Relaxed crystal structures

RbKTe (P4/nmm), relaxed in PBE:
{"group": "P4/nmm", "origin": 2, "cell": {"a": 5.464, "c": 9.167}, "sites": [["Rb", "2c", 0.25, 0.25, 0.3643], ["K", "2a", 0.75, 0.25, 0], ["Te", "2c", 0.25, 0.25, 0.7618]]}

Rb2Te (P4/nmm), relaxed in PBE:
{"group": "P4/nmm", "origin": 2, "cell": {"a": 5.576, "c": 9.447}, "sites": [["Rb", "2c", 0.25, 0.25, 0.3706], ["Rb", "2a", 0.75, 0.25, 0], ["Te", "2c", 0.25, 0.25, 0.7532]]}

NaCaAs (P4/nmm), relaxed in PBE:
{"group": "P4/nmm", "origin": 2, "cell": {"a": 5.055, "c": 7.171}, "sites": [["Na", "2c", 0.25, 0.25, 0.3923], ["Ca", "2a", 0.75, 0.25, 0], ["As", "2c", 0.25, 0.25, 0.7921]]}

LiSrAs (P4/nmm), relaxed in PBE:
{"group": "P4/nmm", "origin": 2, "cell": {"a": 4.479, "c": 7.061}, "sites": [["Sr", "2c", 0.25, 0.25, 0.3226], ["Li", "2a", 0.75, 0.25, 0], ["As", "2c", 0.25, 0.25, 0.7809]]}

NaSrAs (P4/nmm), relaxed in PBE:
{"group": "P4/nmm", "origin": 2, "cell": {"a": 4.565, "c": 8.032}, "sites": [["Sr", "2c", 0.25, 0.25, 0.3497], ["Na", "2a", 0.75, 0.25, 0], ["As", "2c", 0.25, 0.25, 0.7446]]}

BaHgTe (P4/nmm), relaxed in PBE:
{"group": "P4/nmm", "origin": 2, "cell": {"a": 4.933, "c": 9.629}, "sites": [["Ba", "2c", 0.25, 0.25, 0.3179], ["Hg", "2a", 0.75, 0.25, 0], ["Te", "2c", 0.25, 0.25, 0.6781]]}
